Relaxed surfaces of PbTiO4 (P-421m)

Miller indices refer to the conventional cell with roughly a = 4.8 Å, c = 6.4 Å. A slab's termination, or an adsorbate's site, needn't be the most stable one. Unless it was free, the lattice is the bulk crystal's, which may come from another functional.

A (110) slab (32 O, 8 Pb and 8 Ti atoms), relaxed in r2SCAN:
48
Lattice="6.4453 0 0 0 6.7216 0 0 0 27.5191" pbc="T T F"
O 0.983 5.041 7.293
O 3.883 5.041 7.265
Ti 2.439 5.041 8.325
Pb 5.62 5.041 8.434
O 2.562 0.386 8.519
O 5.51 0.473 8.548
O 5.51 2.888 8.548
O 2.562 2.975 8.519
Pb 0.844 1.68 8.829
Ti 3.964 1.68 8.942
O 0.876 5.041 9.818
O 3.937 5.041 9.993
O 3.898 1.68 10.703
O 0.88 1.68 10.916
Ti 3.947 5.041 11.796
Pb 0.862 5.041 11.899
O 2.586 3.659 12.006
O 2.586 6.424 12.006
O 5.51 3.789 12.094
O 5.51 6.294 12.094
Pb 5.597 1.68 12.248
Ti 2.46 1.68 12.25
O 0.98 1.68 13.447
O 3.834 1.68 13.461
O 0.98 5.041 14.072
O 3.834 5.041 14.058
Ti 2.46 5.041 15.269
Pb 5.597 5.041 15.271
O 5.51 0.428 15.425
O 5.51 2.933 15.425
O 2.586 0.298 15.513
O 2.586 3.063 15.513
Pb 0.862 1.68 15.62
Ti 3.947 1.68 15.723
O 0.88 5.041 16.603
O 3.898 5.041 16.816
O 3.937 1.68 17.526
O 0.876 1.68 17.701
Ti 3.964 5.041 18.577
Pb 0.844 5.041 18.691
O 2.562 3.747 19
O 5.51 3.834 18.971
O 5.51 6.249 18.971
O 2.562 6.336 19
Pb 5.62 1.68 19.085
Ti 2.439 1.68 19.194
O 0.983 1.68 20.226
O 3.883 1.68 20.254

A (110) slab (48 O, 12 Pb and 12 Ti atoms), relaxed in r2SCAN with the first 24 atoms held:
72
Lattice="6.4453 0 0 0 6.7216 0 0 0 34.2407" pbc="T T F"
O 3.861 5.041 14.072
O 0.939 5.041 14.195
O 2.584 0.312 15.44
O 5.506 0.435 15.44
Pb 0.855 1.68 15.44
Ti 3.931 1.68 15.44
O 5.506 2.926 15.44
O 2.584 3.049 15.44
Ti 2.514 5.041 15.44
Pb 5.59 5.041 15.44
O 0.939 5.041 16.685
O 3.861 5.041 16.808
O 3.861 1.68 17.432
O 0.939 1.68 17.555
Ti 2.514 1.68 18.801
Pb 5.59 1.68 18.801
O 2.584 3.673 18.801
O 5.506 3.796 18.801
Pb 0.855 5.041 18.801
Ti 3.931 5.041 18.801
O 5.506 6.286 18.801
O 2.584 6.41 18.801
O 0.939 1.68 20.046
O 3.861 1.68 20.169
O 0.975 5.041 7.413
O 3.902 5.041 7.356
Ti 2.459 5.041 8.411
O 2.575 0.392 8.502
O 2.575 2.969 8.502
O 5.515 0.478 8.552
O 5.515 2.883 8.552
Pb 5.623 5.041 8.577
Pb 0.855 1.68 8.76
Ti 3.97 1.68 8.904
O 0.893 5.041 9.943
O 3.919 5.041 10.07
O 3.879 1.68 10.679
O 0.914 1.68 10.852
Ti 3.951 5.041 11.919
O 2.596 3.642 12.046
Pb 0.87 5.041 12.043
O 2.596 6.441 12.046
Pb 5.591 1.68 12.134
O 5.512 3.774 12.091
O 5.512 6.308 12.091
Ti 2.452 1.68 12.161
O 0.957 1.68 13.338
O 3.856 1.68 13.434
O 3.856 5.041 20.806
O 0.957 5.041 20.903
Ti 2.452 5.041 22.08
Pb 5.591 5.041 22.107
O 2.596 0.281 22.194
O 5.512 0.413 22.15
Pb 0.87 1.68 22.198
O 5.512 2.948 22.15
O 2.596 3.08 22.194
Ti 3.951 1.68 22.321
O 0.914 5.041 23.389
O 3.879 5.041 23.562
O 3.919 1.68 24.171
O 0.893 1.68 24.298
Ti 3.97 5.041 25.336
Pb 0.855 5.041 25.481
Pb 5.623 1.68 25.664
O 2.575 3.753 25.739
O 5.515 3.839 25.688
O 5.515 6.244 25.688
O 2.575 6.329 25.739
Ti 2.459 1.68 25.829
O 0.975 1.68 26.828
O 3.902 1.68 26.885
